Relaxed structures: Ho on InGaP2(001)

The contact is strained to fit the semiconductor's face, in one or more orientations, and the learned potential PET-MAD chose the terminations. DFT then relaxed each cell, with the semiconductor's middle held.

A periodic cell with two interfaces (Ga24Ho43In24P55), relaxed in r2SCAN:
146
Lattice="4.002 8.0041 0 -8.0041 8.0041 0 4.6613 -3.4577 36.7152" pbc="T T T"
P -2.001 4.002 0
P 2.001 4.002 0
P -6.003 8.004 0
P -2.001 8.004 0
P 2.001 8.004 0
P -2.001 12.006 0
In -2.001 6.003 1.549
In 2.001 6.003 1.549
In -6.003 10.005 1.549
In -2.001 10.005 1.549
In 2.001 10.005 1.549
In -2.001 14.007 1.549
P 0 2.001 3.098
P -4.002 6.003 3.098
P 0 6.003 3.098
P -4.002 10.005 3.098
P 0 10.005 3.098
P -4.002 14.007 3.098
Ga 0 4.002 4.406
Ga -4.002 8.004 4.406
Ga 0 8.004 4.406
Ga 4.002 8.004 4.406
Ga -4.002 12.006 4.406
Ga 0 12.006 4.406
P -2.011 7.955 5.718
P -6.001 8.084 5.66
P -2.017 11.979 5.681
P -1.987 3.912 5.75
P 2.015 3.952 5.751
P 2.017 8.08 5.775
In -2.116 14.058 7.103
In 2.146 6.024 7.236
In -2.125 9.978 7.219
In -1.928 5.9 7.26
In 1.873 1.963 7.456
In 2 10.02 7.531
P -4.073 6.303 8.738
P 4.094 6.051 8.93
P -0.176 10.118 8.855
P 0.166 6.145 8.957
P -3.772 9.926 9.516
P -0.454 2.503 9.618
Ho -1.765 7.981 9.735
Ho -2.098 12.08 9.741
Ho 2.247 3.811 10.12
Ho -5.891 8.098 10.084
Ga -0.997 4.719 10.496
Ga -3.67 5.311 10.831
Ho 1.014 10.521 11.39
Ga -0.505 0.882 11.454
Ho 1.315 6.957 11.707
P -3.59 12.584 12.011
P -0.88 8.53 12.177
Ga 1.567 2.056 12.444
Ho -3.431 9.73 12.434
P -4.446 7.081 12.523
Ga 0.27 4.256 12.579
Ho -1.921 5.993 13.01
Ho 4.868 7.256 13.439
Ho -1.247 12.535 13.37
Ho 2.612 4.477 13.965
P -2.884 3.457 14.092
P 2.122 7.316 14.342
Ho -0.582 2.095 14.595
Ho -0.129 9.034 14.735
Ga 2.458 1.663 14.819
Ho -3.684 7.415 15.413
Ho -0.182 5.634 15.836
P -2.193 13.611 15.781
Ho -3.137 10.772 16.238
Ho 3.12 6.331 16.588
Ho -3.606 4.21 16.688
Ho 1.684 0.22 17.148
Ho 1.376 3.353 17.415
Ho -1.175 8.004 17.943
Ho 2.293 9.408 18.058
Ho 5.456 5.144 18.621
Ho -3.993 7.126 19.183
Ho 4.099 2.321 19.534
Ho 1.734 6.234 19.559
Ho -0.548 10.638 19.777
Ho -1.714 4.603 19.861
Ho 4.684 7.791 20.357
P 3.89 4.931 21.01
Ho 1.399 3.142 21.181
P 3.118 0.646 21.578
P 0.153 5.622 21.617
Ho -1.653 7.813 21.616
Ho 1.968 9.231 21.697
Ho -1.112 13.603 21.827
P 0.744 11.623 22.073
Ho 4.433 2.893 22.934
Ho 2.476 6.099 23.185
Ho -0.982 4.113 23.551
Ho 1.126 0.689 23.776
P 1.838 3.416 24.048
In -3.557 7.183 24.064
P 2.538 9.295 24.396
In -0.036 7.385 24.6
Ho -0.031 10.489 24.581
In 6.069 5.214 24.689
P -2.596 9.458 25.003
In -2.584 5.082 26.044
In 3.617 5.678 26.158
Ho 3.174 2.485 26.377
Ho 0.645 4.859 26.419
In 2.252 -0.501 26.569
Ho 2.619 8.661 27.031
Ho -1.486 8.432 27.345
Ho 6.58 4.448 27.691
P 0.6 10.393 28.02
P 0.721 2.599 28.091
P -3.449 6.449 28.175
P 0.65 6.702 28.334
P 4.606 6.576 28.432
P 4.786 2.518 28.518
Ga 0.7 0.673 29.617
Ga -3.197 4.457 29.628
Ga 0.641 4.568 29.571
Ga 0.659 8.621 29.728
Ga 4.599 0.52 29.761
Ga 4.562 4.545 29.857
P 2.622 0.542 31.008
P -1.291 4.532 30.977
P 2.559 4.545 31.019
P 6.716 4.54 30.974
P -1.355 8.528 31.018
P 2.689 8.585 30.981
In 2.66 -1.457 32.551
In -1.342 2.545 32.551
In 2.66 2.545 32.551
In 6.662 2.545 32.551
In -1.342 6.547 32.551
In 2.66 6.547 32.551
P 4.661 -1.457 34.1
P 0.659 2.545 34.1
P 4.661 2.545 34.1
P 0.659 6.547 34.1
P 4.661 6.547 34.1
P 0.659 10.549 34.1
Ga 0.659 0.544 35.407
Ga 4.661 0.544 35.407
Ga -3.343 4.546 35.407
Ga 0.659 4.546 35.407
Ga 4.661 4.546 35.407
Ga 0.659 8.548 35.407
